Relaxed structures: amorphous SiO2/HfO2 with an oxide layer of 50% Nd and 50% Rb

Each slab has the added oxide between SiO2 below and HfO2 above. Learned potentials melted, quenched and relaxed it. DFT then relaxed only its middle, for up to 12 steps.

A slab (Hf24Nd4O104Rb4Si24), relaxed in r2SCAN:
160
Lattice="10.5 0 0 0 10.5 0 0 0 30" pbc="T T F"
O 9.567 7.525 5.445
O 6.724 8.22 5.424
O 1.742 6.793 5.901
O 4.538 7.1 5.945
Si 8.147 7.855 6.213
Si 0.199 6.823 6.423
Si 5.357 8.448 6.362
O 7.968 3.675 6.594
O 10.166 5.298 6.673
Si 3.17 6.574 6.673
O 4.016 9.436 6.704
O 6.979 1.038 6.886
O 5.403 3.307 6.874
O 3.407 5.007 6.925
O 8.493 9.266 6.995
O 7.877 6.436 7.058
Si 6.842 2.643 7.222
Si 8.683 5.002 7.279
O 6.141 8.973 7.719
Si 7.304 10.127 7.707
Si 4.506 4.257 7.84
O 0.11 7.643 7.825
O 3.148 7.397 8.078
Si 3.329 9.028 8.153
O 1.824 9.548 8.402
O 6.963 2.756 8.832
O 5.345 5.358 8.754
O 3.683 3.305 8.852
O 8.854 4.557 8.853
Si 0.592 8.653 8.989
O 7.638 0.006 9.233
O 9.391 1.949 9.479
O 4.172 9.455 9.468
O 10.077 9.801 9.473
Si 8.37 3.337 9.845
Si 9.045 0.438 9.906
O 1.217 3.329 10.142
Si 2.796 3.613 10.179
O 2.981 5.257 10.197
Si 4.525 5.724 10.153
O 4.741 7.258 10.35
O 1.081 7.928 10.367
Rb 5.562 1.425 10.817
O 7.271 4.177 10.877
Si 4.43 8.706 10.871
O 9.385 3.375 11.289
O 8.566 0.288 11.433
O 3.416 2.873 11.44
Si 0.404 2.842 11.479
Rb 9.973 5.975 11.487
O 5.087 5.129 11.573
O 0.59 1.227 11.688
O 7.247 6.792 11.756
O 3.149 8.934 11.792
O 5.747 9.089 11.752
Si 6.682 5.215 11.924
Si 1.703 8.158 11.909
O 1.783 6.809 12.697
Si 6.684 8.072 12.652
O 0.774 9.285 12.675
O 0.922 3.57 12.852
Si 8.25 0.148 12.981
Si 0.643 0.348 13.078
O 7.128 1.261 13.325
O 7.806 9.092 13.258
Nd 3.386 3.859 13.484
O 6.709 4.92 13.512
O 9.615 0.519 13.785
O 5.895 7.352 13.853
O 1.563 0.998 14.182
O 5.136 2.575 14.498
Si 6.612 1.975 14.726
Si 5.987 5.909 14.668
Nd 0.123 2.913 14.927
O 4.502 5.383 15.041
O 2.232 3.467 15.442
Rb 1.541 7.189 15.359
O 7.778 2.883 15.483
O 10.07 5.061 15.556
Rb 3.673 0.142 15.718
O 6.609 0.778 15.833
O 6.987 5.849 15.921
O 5.379 8.126 16.337
O 9.006 7.81 16.437
Hf 8.743 5.609 16.765
Nd 3.693 4.047 16.986
Nd 7.072 9.351 17.054
Hf 7.411 2.157 17.476
O 8.904 0.841 17.761
Si 9.836 8.065 17.798
O 0.79 8.654 17.804
O 3.238 9.005 17.845
O 2.92 6.012 17.852
Hf 4.404 7.487 17.867
O 5.8 3.427 17.966
O 8.778 3.923 17.96
O 6.113 0.718 18.213
O 9.58 6.568 18.522
O 2.323 3.657 18.929
O 8.916 8.957 18.854
O 5.643 5.933 19.049
O 5.781 8.71 19.018
O 2.078 0.599 19.094
Hf 2.144 9.062 19.474
Hf 9.154 0.531 19.746
O 7.799 2.198 19.709
Hf 2.272 5.695 19.849
Hf 9.253 3.727 19.916
Hf 5.68 3.937 19.867
Hf 5.571 0.371 20.042
O 3.559 7.408 19.978
O 10.498 2.104 20.073
O 4.479 2.167 20.138
O 1.005 7.308 20.141
Hf 2.249 2.112 20.162
Hf 5.743 7.324 20.465
Hf 9.545 7.758 20.508
O 7.483 4.554 20.635
O 0.431 4.736 20.59
O 0.147 9.695 20.594
O 3.92 9.917 20.647
O 3.965 4.765 20.666
O 7.636 7.387 20.714
O 7.458 10.224 20.659
O 2.209 0.849 22.242
O 5.721 0.85 22.239
O 9.214 0.856 22.239
O 2.217 6.098 22.234
O 5.712 6.101 22.237
O 9.213 6.103 22.234
O 2.215 3.569 22.43
O 5.714 3.571 22.427
O 9.214 3.576 22.434
O 2.212 8.821 22.431
O 5.713 8.823 22.436
O 9.213 8.826 22.43
Hf 0.465 4.688 22.717
Hf 3.964 4.687 22.717
Hf 7.463 4.69 22.717
Hf 0.463 9.941 22.723
Hf 3.963 9.935 22.722
Hf 7.463 9.941 22.724
Hf 2.213 2.102 23.825
Hf 5.714 2.104 23.821
Hf 9.213 2.103 23.826
Hf 2.212 7.349 23.82
Hf 5.712 7.35 23.823
Hf 9.212 7.353 23.819
O 0.461 0.808 24.2
O 3.966 0.806 24.192
O 7.467 0.809 24.199
O 3.964 3.248 24.247
O 0.464 3.251 24.248
O 7.461 3.252 24.246
O 0.465 6.057 24.188
O 3.963 6.054 24.192
O 7.462 6.058 24.191
O 0.461 8.498 24.247
O 7.463 8.499 24.249
O 3.96 8.497 24.25

A slab (Hf24Nd4O104Rb4Si24), relaxed in r2SCAN:
160
Lattice="10.5 0 0 0 10.5 0 0 0 30" pbc="T T F"
O 8.241 4.316 5.48
O 5.349 4.508 5.612
O 0.232 5.026 5.599
O 10.277 2.437 6.001
O 2.716 5.594 6.013
O 0.695 7.567 6.069
Si 9.689 3.949 6.185
O 0.072 10.287 6.248
Si 6.854 4.629 6.295
O 8.18 1.117 6.442
Si 1.188 6.043 6.417
O 2.595 9.152 6.428
Si 3.985 4.705 6.538
O 5.634 1.477 6.661
Si 0.996 9.025 6.736
Si 9.772 1.103 6.8
O 3.477 3.138 6.777
O 6.851 6.189 6.804
O 5.046 8.304 7.241
Si 7.044 1.832 7.356
O 6.988 3.467 7.446
Si 4.295 1.884 7.474
Si 3.743 9.258 7.578
Si 5.669 6.847 7.744
O 3.729 0.395 7.791
O 9.613 4.097 7.813
O 4.532 5.652 7.788
O 0.929 5.877 8.028
O 0.747 9.041 8.347
O 9.845 1.242 8.451
O 7.288 1.22 8.852
O 4.702 2.615 8.858
Si 10.188 5.199 8.851
O 3.22 8.6 8.971
O 8.946 6.193 9.135
O 6.398 7.083 9.169
Si 8.694 1.149 9.637
Si 1.708 8.478 9.551
O 3.105 4.563 10.047
Si 7.708 6.615 10.059
O 0.399 4.715 10.22
O 1.718 6.987 10.194
Si 4.069 3.209 10.284
O 8.519 10.369 10.646
O 8.8 2.428 10.655
Si 1.842 5.396 10.678
O 1.468 9.575 10.684
O 7.169 5.388 10.902
O 3.299 2.057 11.046
O 8.345 7.704 11.065
O 5.34 3.649 11.211
Rb 4.422 7.32 11.554
O 5.918 9.952 11.602
Si 7.454 10.197 11.923
Si 6.333 4.623 12.06
Si 8.423 2.463 12.233
O 1.91 5.461 12.263
Si 1.251 9.553 12.294
Nd 4.005 0.439 12.41
O 1.118 0.681 12.584
Si 8.996 7.922 12.568
O 10.472 8.623 12.578
O 7.649 1.129 12.724
O 7.509 3.678 12.743
O 2.639 9.11 12.953
O 9.823 2.665 13.051
O 7.976 9.116 13.066
O 5.672 5.502 13.178
O 9.069 6.594 13.43
Si 0.52 1.703 13.702
Nd 0.276 5.012 13.665
O 1.48 2.842 14.29
O 4.611 0.667 14.538
O 10.321 0.683 14.755
Rb 5.808 3.597 15.32
Rb 6.313 7.242 15.286
O 1.181 5.593 15.584
O 2.224 0.228 15.759
Rb 7.569 0.153 15.853
Si 3.86 0.422 15.962
Si 0.649 0.407 16.177
Nd 2.194 3.674 16.515
Nd 2.282 7.426 16.485
O 4.348 9.47 16.584
O 4.084 1.883 16.709
O 3.863 5.649 16.683
O 0.111 9.471 16.706
O 0.42 1.881 16.862
O 5.9 3.881 18.317
O 0.797 7.255 18.308
O 5.907 7.382 18.322
O 5.974 0.416 18.39
O 8.72 0.419 18.42
O 0.781 4.037 18.378
O 3.391 3.778 18.541
O 8.768 3.931 18.5
O 8.758 7.342 18.492
O 3.384 7.543 18.48
Hf 4.717 5.626 18.613
O 3.439 0.361 18.675
Hf 4.757 9.195 18.744
O 0.648 0.361 18.788
Hf 4.72 2.092 18.798
Hf 10.075 2.144 18.811
Hf 10.052 9.129 18.771
Hf 9.991 5.645 18.916
Hf 7.387 0.403 19.962
Hf 7.32 3.888 19.956
Hf 7.315 7.391 19.954
Hf 2.106 0.362 20.12
Hf 2.105 3.922 20.084
O 6.241 5.635 20.127
Hf 2.122 7.376 20.067
O 6.235 2.157 20.204
O 6.24 9.139 20.172
O 0.98 2.246 20.265
O 0.932 5.66 20.344
O 0.958 8.998 20.258
O 8.756 2.126 20.444
O 3.519 5.656 20.368
O 8.754 9.163 20.418
O 3.507 2.154 20.506
O 8.744 5.642 20.49
O 3.516 9.097 20.498
O 2.363 0.388 22.148
O 2.365 3.894 22.149
O 7.614 3.888 22.15
O 2.364 7.389 22.149
O 7.613 7.392 22.149
O 7.613 0.39 22.15
O 4.893 0.39 22.346
O 10.14 0.388 22.346
O 4.893 3.889 22.347
O 10.144 3.889 22.345
O 4.893 7.391 22.345
O 10.142 7.385 22.346
Hf 3.781 2.139 22.63
Hf 9.029 2.139 22.632
Hf 3.779 5.64 22.632
Hf 9.029 5.637 22.633
Hf 3.779 9.14 22.631
Hf 9.028 9.136 22.631
Hf 1.115 0.387 23.733
Hf 6.367 0.389 23.737
Hf 1.117 3.888 23.736
Hf 6.366 3.889 23.736
Hf 1.116 7.386 23.736
Hf 6.365 7.39 23.735
O 2.413 2.141 24.101
O 7.663 2.142 24.107
O 2.413 5.642 24.108
O 7.66 5.64 24.104
O 2.414 9.139 24.106
O 7.664 9.139 24.108
O 5.221 2.139 24.161
O 10.472 2.139 24.159
O 5.219 5.641 24.16
O 10.47 5.637 24.162
O 5.222 9.142 24.159
O 10.472 9.137 24.156

A slab (Hf24Nd4O104Rb4Si24), relaxed in r2SCAN:
160
Lattice="10.5 0 0 0 10.5 0 0 0 30" pbc="T T F"
O 6.974 1.133 5.484
O 1.548 0.157 5.708
O 4.211 0.313 5.665
O 9.504 0.503 5.674
O 8.792 3.213 5.674
Si 8.408 1.641 6.073
O 10.424 8.464 6.202
Si 5.689 0.572 6.335
O 9.564 5.928 6.322
Si 2.854 0.858 6.38
Si 0.152 10.073 6.368
O 3.076 2.492 6.455
Si 8.686 4.574 6.619
O 7.142 5.053 6.601
O 6.045 9.573 6.829
Si 9.586 7.378 7.099
O 4.683 4.481 7.218
O 8.088 7.968 7.198
O 5.433 1.809 7.371
Si 4.251 2.934 7.517
O 8.391 1.663 7.707
Si 5.97 5.375 7.665
O 5.741 6.997 7.744
Si 6.633 8.383 7.742
O 2.651 0.529 7.991
O 0.504 2.255 8.046
O 0.215 10.229 8.003
O 9.149 4.119 8.113
Si 9.465 2.589 8.509
Si 1.196 0.878 8.624
O 10.138 7.206 8.633
O 3.826 2.789 9.057
O 6.43 4.784 9.1
O 6.766 9.087 9.184
O 0.7 5.213 9.961
Si 9.885 6.203 10.011
O 9.406 2.396 10.104
O 1.091 0.929 10.242
O 8.509 5.314 10.376
Si 4.293 3.045 10.592
Si 6.916 4.81 10.608
Si 6.792 9.268 10.829
O 5.895 3.4 10.948
O 3.283 4.289 10.922
Rb 2.099 8.717 10.906
O 5.521 10.259 11.024
Si 0.118 1.966 11.123
Si 1.7 4.625 11.142
O 9.976 7.261 11.246
O 3.873 1.724 11.424
O 6.664 7.802 11.422
O 8.037 10.099 11.547
O 0.983 3.236 11.606
O 6.462 5.504 11.961
O 1.778 5.881 12.11
Si 4.786 0.583 12.208
O 9.94 1.263 12.37
Si 9.716 7.699 12.819
Si 8.999 10.497 12.825
O 10.107 9.28 12.919
O 3.81 9.933 12.888
Si 6.714 6.887 12.989
O 5.658 1.346 13.262
O 8.202 7.611 13.292
O 5.328 7.693 13.471
O 2.663 7.76 13.596
Nd 6.337 3.518 13.683
Si 1.765 6.382 13.668
O 0.21 6.904 13.815
Si 4.049 8.589 13.845
O 8.369 0.344 14.262
O 6.862 5.821 14.281
O 2.261 5.245 14.605
O 8.055 2.912 15.062
O 4.182 9.081 15.353
O 5.265 3.826 15.541
Rb 3.841 1.353 15.553
Si 8.046 1.361 15.637
Rb 7.082 8.656 16.167
O 6.645 0.965 16.31
Rb 0.113 8.817 16.312
Nd 7.418 4.956 16.443
Nd 3.7 5.217 16.405
O 9.266 1.102 16.684
O 8.984 6.46 16.994
O 5.398 6.611 17.041
O 2.403 7.094 17.104
Hf 3.588 8.713 17.254
O 2.406 10.271 17.485
O 4.965 9.623 18.357
O 7.663 2.796 18.546
Nd 5.89 1.19 18.686
Hf 9.261 1.505 18.715
O 3.746 2.265 18.712
O 0.564 2.584 18.678
O 3.759 5.07 18.687
O 7.329 5.276 18.738
O 0.421 5.263 18.793
O 0.42 7.788 18.86
O 7.371 7.758 18.901
Hf 2.024 1.173 19.044
Hf 9.184 6.513 18.954
Hf 5.655 6.48 19.095
O 3.835 7.632 19.088
O 7.962 0.057 19.205
Hf 2.078 6.405 19.171
O 0.16 0.13 19.329
Hf 3.899 3.713 20.29
Hf 0.404 3.882 20.328
Hf 7.407 3.882 20.314
O 2.443 10.181 20.341
Hf 0.593 9.011 20.402
Hf 7.366 9.078 20.387
Hf 4.174 9.158 20.429
O 5.582 4.995 20.494
O 9.129 5.064 20.52
O 2.183 4.926 20.619
O 5.734 2.537 20.71
O 9.208 2.468 20.704
O 5.732 10.321 20.675
O 2.142 2.396 20.799
O 5.716 7.721 20.83
O 9.214 8.059 20.774
O 2.095 7.657 20.855
O 0.447 3.631 22.478
O 3.939 3.631 22.475
O 7.45 3.629 22.477
O 0.445 8.879 22.471
O 3.942 8.878 22.47
O 7.451 8.879 22.471
O 0.443 1.103 22.672
O 3.941 1.102 22.669
O 7.447 1.101 22.667
O 0.442 6.35 22.67
O 7.443 6.349 22.666
O 3.945 6.351 22.67
Hf 2.192 2.218 22.961
Hf 5.694 2.215 22.954
Hf 9.195 2.219 22.959
Hf 2.192 7.465 22.952
Hf 5.695 7.465 22.955
Hf 9.194 7.467 22.953
Hf 0.443 4.88 24.063
Hf 3.942 4.879 24.061
Hf 7.443 4.881 24.061
Hf 0.443 10.127 24.058
Hf 3.942 10.126 24.056
Hf 7.446 10.13 24.056
O 2.195 3.583 24.437
O 5.69 3.584 24.425
O 9.198 3.585 24.436
O 2.196 8.83 24.427
O 5.695 8.834 24.425
O 9.197 8.833 24.428
O 2.192 0.773 24.487
O 5.694 0.774 24.479
O 9.193 0.776 24.486
O 2.192 6.027 24.484
O 5.695 6.027 24.487
O 9.19 6.028 24.484

A slab (Hf24Nd4O104Rb4Si24), relaxed in r2SCAN:
160
Lattice="10.5 0 0 0 10.5 0 0 0 30" pbc="T T F"
O 3.003 5.303 5.459
O 2.218 7.992 5.492
O 0.328 6.162 5.692
O 0.389 10.054 5.729
O 3.007 0.001 6.022
O 3.948 2.685 6.013
Si 1.937 6.441 5.997
O 8.006 0.011 6.15
O 5.602 4.932 6.239
O 9.13 8.247 6.218
Si 4.059 4.326 6.305
Si 1.809 9.397 6.254
O 8.254 5.712 6.457
Si 9.46 9.825 6.513
Si 9.542 6.713 6.57
Si 3.913 1.186 6.731
O 5.473 0.71 6.887
Si 6.841 5.403 7.236
Si 6.946 0.243 7.393
O 2.064 6.485 7.622
O 3.537 4.511 7.785
O 1.465 8.93 7.817
O 9.767 10.467 8.003
O 6.519 6.773 8.059
O 10.076 6.903 8.096
O 3.166 1.264 8.177
O 7.665 1.368 8.344
O 7.048 4.171 8.291
O 6.835 9.361 8.263
Si 1.074 7.456 8.457
Si 9.141 1.09 9.019
Si 6.793 7.977 9.118
O 10.055 2.446 9.255
Si 3.126 4.383 9.361
O 1.55 3.999 9.5
Si 3.341 1.496 9.76
Si 7.128 4.29 9.876
O 3.911 3.036 9.965
O 1.3 7.405 10.013
O 5.501 8.282 10.043
O 8.069 7.751 10.091
Si 0.796 2.78 10.239
O 8.428 5.172 10.258
O 3.241 5.742 10.274
O 4.23 0.267 10.353
O 1.838 1.516 10.393
O 9.078 0.343 10.485
O 5.833 5.08 10.471
O 7.281 2.887 10.646
Si 2.523 7.011 11.027
Si 4.628 9.286 10.952
Si 8.337 6.523 11.131
O 3.301 8.424 11.225
O 0.318 3.163 11.736
O 9.659 6.498 12.016
O 10.354 8.949 12.006
Si 9.377 10.24 11.966
Si 5.769 5.493 12.074
O 7.112 6.478 12.21
Si 7.108 2.82 12.26
O 1.68 6.885 12.423
O 5.364 9.557 12.368
O 6.248 1.51 12.535
O 4.501 6.123 12.709
Si 0.186 7.52 12.74
O 7.944 9.956 12.698
O 10.227 0.815 12.838
O 6.299 4.105 12.838
Si 10.158 2.429 13.043
O 8.547 2.803 12.995
Si 6.454 0.021 13.13
Rb 2.635 9.514 14.244
O 10.485 7.55 14.305
O 0.311 2.832 14.422
Rb 2.771 4.835 14.416
Rb 8.774 5.143 14.56
O 6.132 0.032 14.675
Rb 6.282 7.669 14.682
O 2.568 7.268 15.879
O 8.273 2.986 16.338
Nd 6.608 1.527 16.492
Nd 10.176 1.619 16.511
O 8.374 7.463 16.624
Nd 0.268 7.707 16.598
O 8.355 0.086 16.7
O 4.615 5.25 16.828
O 1.001 9.827 16.869
Hf 3.935 7.072 17.183
O 5.447 8.561 17.307
O 0.095 3.538 17.791
Hf 7.862 8.961 17.764
Nd 8.311 4.495 18.159
O 6.275 3.13 18.302
O 6.288 0.523 18.531
O 10.453 6.054 18.479
O 3.035 3.33 18.638
O 3.07 8.473 18.563
O 10.42 0.9 18.675
O 6.393 5.822 18.703
O 2.973 5.928 18.68
O 3.128 0.499 18.794
Hf 4.814 4.452 18.823
O 9.674 8.624 18.764
Hf 1.335 9.94 18.914
Hf 1.368 4.463 18.984
Hf 4.827 9.653 19.091
O 6.922 8.674 19.517
O 8.383 3.068 19.914
Hf 6.574 1.834 20.125
Hf 3.069 1.942 20.247
Hf 10.117 7.138 20.155
Hf 9.94 1.843 20.329
Hf 6.407 6.965 20.316
Hf 2.948 7.193 20.3
O 1.261 8.374 20.311
O 4.854 3.005 20.397
O 1.176 3.084 20.404
O 4.68 8.234 20.511
O 8.34 6.177 20.612
O 4.852 0.504 20.724
O 1.342 0.553 20.745
O 4.685 5.708 20.669
O 1.262 5.81 20.698
O 8.27 0.669 20.767
O 3.035 1.729 22.391
O 6.532 1.73 22.388
O 10.033 1.731 22.388
O 3.035 6.977 22.375
O 6.538 6.98 22.374
O 10.041 6.977 22.372
O 3.038 4.447 22.574
O 10.037 4.45 22.572
O 6.536 4.451 22.567
O 3.036 9.702 22.579
O 6.535 9.704 22.582
O 10.038 9.704 22.576
Hf 1.286 0.318 22.87
Hf 4.785 0.319 22.875
Hf 8.287 0.319 22.872
Hf 1.288 5.565 22.855
Hf 4.787 5.566 22.853
Hf 8.287 5.568 22.853
Hf 3.037 2.982 23.973
Hf 6.536 2.986 23.968
Hf 10.035 2.983 23.97
Hf 3.036 8.226 23.963
Hf 6.537 8.228 23.964
Hf 10.038 8.226 23.96
O 1.282 1.684 24.345
O 4.788 1.687 24.348
O 8.284 1.689 24.344
O 1.286 6.929 24.331
O 4.79 6.934 24.326
O 8.289 6.935 24.326
O 1.287 4.127 24.388
O 4.788 4.132 24.389
O 8.284 4.133 24.387
O 1.286 9.371 24.392
O 4.783 9.375 24.397
O 8.29 9.375 24.393

A slab (Hf24Nd4O104Rb4Si24), relaxed in r2SCAN:
160
Lattice="10.5 0 0 0 10.5 0 0 0 29" pbc="T T F"
O 5.545 3.432 5.147
O 0.218 3.483 5.142
O 7.656 1.917 5.216
O 2.867 2.865 5.18
O 0.972 0.906 5.279
O 0.403 8.743 5.335
O 8.999 10.304 5.335
O 10.279 6.094 5.453
O 8.203 4.44 5.551
Si 1.363 2.436 5.669
Si 7.058 3.302 5.764
Si 9.795 4.607 5.903
O 2.228 7.192 5.865
Si 0.024 10.211 5.857
Si 4.264 2.882 6.026
Si 7.805 0.562 6.08
Si 0.621 7.326 6.076
O 6.435 10.212 6.076
O 4.045 9.175 6.326
O 4.459 1.349 6.555
Si 3.308 7.849 6.874
Si 5.028 10.358 6.859
O 4.31 6.599 7.164
O 1.403 2.57 7.29
O 6.815 3.069 7.334
O 4.238 3.925 7.284
O 10.083 4.404 7.514
O 0.079 10.281 7.494
O 8.265 0.832 7.625
O 2.075 5.135 7.695
O 0.199 7.421 7.66
Si 3.682 5.298 7.917
Si 1.043 3.939 8.09
O 2.537 8.238 8.263
O 5.268 10.115 8.438
Si 9.358 0.05 8.547
Si 6.523 3.252 8.935
Si 10.146 7.592 9.154
O 9.302 9.013 9.179
Rb 2.317 0.613 9.346
O 7.555 4.439 9.332
O 3.411 6.027 9.426
O 6.463 1.707 9.531
O 5.115 3.857 9.504
O 1.181 3.732 9.66
O 9.271 6.351 9.678
Si 2.598 7.42 9.685
Si 5.873 0.222 9.848
O 9.875 1.002 9.756
O 1.002 7.493 10.091
O 6.875 7.028 10.239
Si 7.88 5.75 10.275
O 6.999 9.711 10.367
O 3.31 8.387 10.74
O 4.655 0.118 10.956
Si 4.765 3.998 11.13
O 3.325 3.134 11.17
Si 1.746 3.602 11.198
Si 9.808 1.566 11.314
O 8.605 2.653 11.329
Si 7.008 8.31 11.284
O 4.77 5.484 11.589
O 0.773 2.353 11.669
O 7.947 5.107 11.764
Si 4.177 9.247 11.819
O 6.029 3.211 11.899
O 1.619 4.898 12.116
O 5.545 8.393 12.129
Si 7.613 3.579 12.257
O 8.175 8.19 12.293
O 9.723 0.58 12.536
Rb 0.239 8.331 12.77
O 3.337 9.518 13.124
Nd 4.96 6.173 13.741
O 7.958 3.315 13.796
Si 2.126 4.994 13.767
O 3.622 4.385 13.915
Rb 4.469 1.799 14.035
O 2.273 6.596 14.082
Nd 10.24 2.233 14.274
O 1.065 4.022 14.48
O 7.003 5.851 14.647
Rb 7.281 8.771 14.905
Nd 2.862 8.61 15.346
O 0.396 0.594 15.726
O 4.628 10.211 15.736
Hf 7.515 4.396 15.752
O 4.619 7.244 15.799
O 9.266 3.363 15.982
O 6.021 3.13 16.064
O 0.778 8.46 16.669
Hf 10.431 10.3 17.408
O 0.785 5.324 17.455
O 6.36 5.319 17.486
O 8.79 5.371 17.474
O 3.882 5.147 17.581
O 6.211 8.66 17.61
O 8.937 8.78 17.561
Hf 4.944 10.28 17.599
O 4.051 1.731 17.68
Hf 10.173 3.644 17.703
Hf 5.035 6.928 17.738
O 3.541 8.729 17.672
O 9.369 1.596 17.827
Hf 5.11 3.575 17.774
Hf 10.287 7.038 17.766
O 1.416 2.958 18.525
O 6.722 0.315 18.672
O 1.504 10.492 18.695
O 6.777 3.327 18.978
O 1.244 7.318 19.087
Hf 7.642 8.815 19.094
Hf 2.766 1.696 19.216
Nd 2.31 5.187 19.183
Hf 7.672 5.314 19.185
Hf 8.044 1.67 19.278
O 6.651 7.003 19.335
Hf 2.539 8.757 19.384
O 9.165 6.951 19.55
O 3.923 3.387 19.649
O 9.248 3.614 19.563
O 3.895 7.085 19.591
O 3.93 10.434 19.637
O 9.072 10.373 19.692
O 0.533 1.734 21.234
O 5.782 1.733 21.232
O 0.535 5.234 21.235
O 5.785 5.235 21.234
O 0.534 8.733 21.233
O 5.784 8.733 21.235
O 3.255 1.732 21.428
O 8.506 1.731 21.427
O 3.255 5.23 21.429
O 8.507 5.23 21.429
O 3.256 8.729 21.429
O 8.506 8.731 21.429
Hf 4.37 3.48 21.717
Hf 9.621 3.48 21.717
Hf 4.371 6.98 21.718
Hf 9.62 6.982 21.718
Hf 4.369 10.481 21.716
Hf 9.62 10.481 21.716
Hf 1.784 1.729 22.817
Hf 7.033 1.729 22.817
Hf 1.784 5.229 22.82
Hf 7.035 5.229 22.819
Hf 1.784 8.728 22.819
Hf 7.034 8.729 22.818
O 0.488 3.483 23.192
O 2.93 3.479 23.243
O 5.738 3.483 23.189
O 8.18 3.479 23.242
O 0.487 6.984 23.194
O 2.929 6.977 23.242
O 5.737 6.983 23.193
O 8.179 6.979 23.241
O 0.488 10.483 23.191
O 2.929 10.479 23.24
O 5.737 10.484 23.19
O 8.179 10.479 23.24

A slab (Hf24Nd4O104Rb4Si24), relaxed in r2SCAN:
160
Lattice="10.5 0 0 0 10.5 0 0 0 29" pbc="T T F"
O 1.528 5.65 5.04
O 10.086 7.745 5.139
O 2.357 2.89 5.241
O 7.409 8.107 5.227
O 4.692 8.739 5.181
O 2.846 0.21 5.288
O 0.362 1.265 5.315
O 3.949 4.829 5.665
Si 0.961 7.053 5.721
O 2.122 8.178 5.66
O 8.904 10.155 5.709
Si 1.901 1.433 5.803
Si 2.369 4.428 5.795
O 8.444 2.309 5.94
Si 8.849 8.543 5.86
Si 3.306 9.261 5.887
O 6.804 4.389 5.953
Si 5.981 8.136 5.991
Si 9.491 1.085 6.16
Si 5.364 5.053 6.434
O 5.612 6.641 6.474
Si 8.04 3.655 6.764
O 9.398 4.539 7.016
O 0.579 6.617 7.238
O 1.598 4.3 7.25
O 6.166 9.104 7.299
O 1.927 1.31 7.436
O 8.875 8.168 7.434
O 3.611 9.394 7.486
O 9.86 1.13 7.748
O 0.756 9.271 7.722
Si 0.256 5.11 7.754
O 5.057 4.369 7.865
O 7.438 3.297 8.241
Si 10.258 8.261 8.273
Si 4.966 9.235 8.377
Si 0.757 1.27 8.552
Si 6.289 4.282 8.952
O 4.99 7.742 9.041
Rb 7.876 0.092 9.342
O 10.374 5.246 9.294
O 0.953 2.708 9.371
O 6.664 5.774 9.381
O 5.108 10.313 9.55
O 0.99 0.259 9.816
O 9.873 8.065 9.814
O 5.674 3.452 10.203
Si 5.787 7.058 10.323
O 3.101 3.98 10.637
O 7.33 7.716 10.639
Si 1.692 3.202 10.75
Si 9.763 4.746 10.772
O 8.607 3.692 10.896
O 4.879 5.87 11.125
Si 8.868 7.609 11.06
Si 4.62 4.251 11.238
Si 4.795 9.903 11.164
Si 1.705 0.309 11.277
O 3.141 10.066 11.349
O 5.09 8.333 11.421
O 0.664 4.23 11.492
O 9.384 6.151 11.521
O 1.883 1.886 11.702
O 8.827 0.721 11.821
O 5.622 0.473 11.986
Nd 7.051 2.332 12.084
O 9.129 8.58 12.331
O 0.75 10.082 12.369
O 4.979 3.589 12.615
Rb 2.587 7.225 12.648
Si 9.596 10.14 12.692
Rb 0.221 3.026 14.129
Rb 4.234 1.617 14.312
O 7.223 1.78 14.287
O 9.491 10.348 14.287
O 7.431 4.493 14.649
Nd 8.063 6.553 15.348
Si 7.345 3.043 15.35
O 10.192 5.692 15.409
O 2.039 1.498 15.818
Nd 7.531 10.301 15.797
O 6.3 8.281 15.887
Nd 0.71 10.126 15.988
O 8.765 2.71 16.103
O 5.986 2.816 16.222
O 1.853 4.252 16.289
O 2.358 8.737 16.341
O 9.079 8.666 16.357
Si 0.628 5.238 16.619
Hf 2.294 2.499 17.449
O 0.861 6.532 17.638
O 7.633 6.563 17.614
O 4.062 1.344 17.709
O 0.283 1.442 17.731
O 3.943 6.64 17.722
O 7.551 1.159 17.769
O 10.401 4.314 17.814
Hf 5.705 7.707 17.752
O 3.958 3.844 18.017
Hf 9.125 2.705 18.136
Hf 5.616 2.692 18.187
O 7.4 3.842 18.158
Hf 2.42 8.022 18.155
O 0.432 9.183 18.164
Hf 9.108 8.092 18.317
O 7.206 9.024 18.498
O 4.37 9.075 18.513
Hf 3.832 0.272 19.442
O 2.155 1.398 19.372
Hf 3.924 5.323 19.403
Hf 0.484 0.227 19.498
Hf 7.577 0.223 19.542
Hf 7.509 5.334 19.461
Hf 0.561 5.373 19.547
O 5.791 6.501 19.489
O 9.285 6.549 19.602
O 5.717 1.075 19.715
O 2.257 6.59 19.734
O 9.221 1.363 19.753
O 2.112 4.072 19.902
O 2.223 9.39 19.917
O 5.661 3.975 19.962
O 9.235 4.005 19.979
O 9.206 9.34 19.976
O 0.448 5.171 21.605
O 3.947 5.172 21.603
O 7.447 5.174 21.605
O 0.445 10.423 21.606
O 3.946 10.422 21.608
O 7.448 10.425 21.607
O 0.451 2.646 21.801
O 3.949 2.645 21.802
O 7.449 2.647 21.801
O 0.453 7.897 21.803
O 3.949 7.895 21.803
O 7.449 7.897 21.802
Hf 2.2 3.76 22.089
Hf 5.699 3.761 22.089
Hf 9.2 3.761 22.088
Hf 2.202 9.011 22.093
Hf 5.699 9.011 22.092
Hf 9.201 9.01 22.09
Hf 0.45 1.174 23.19
Hf 3.949 1.175 23.192
Hf 7.45 1.175 23.19
Hf 0.451 6.424 23.189
Hf 3.949 6.423 23.19
Hf 7.448 6.425 23.189
O 2.2 2.323 23.619
O 5.7 2.323 23.616
O 9.2 2.32 23.613
O 2.201 5.132 23.559
O 5.698 5.131 23.559
O 9.198 5.129 23.56
O 2.2 7.572 23.621
O 5.699 7.572 23.618
O 9.2 7.569 23.613
O 2.197 10.383 23.562
O 5.699 10.382 23.562
O 9.2 10.378 23.562
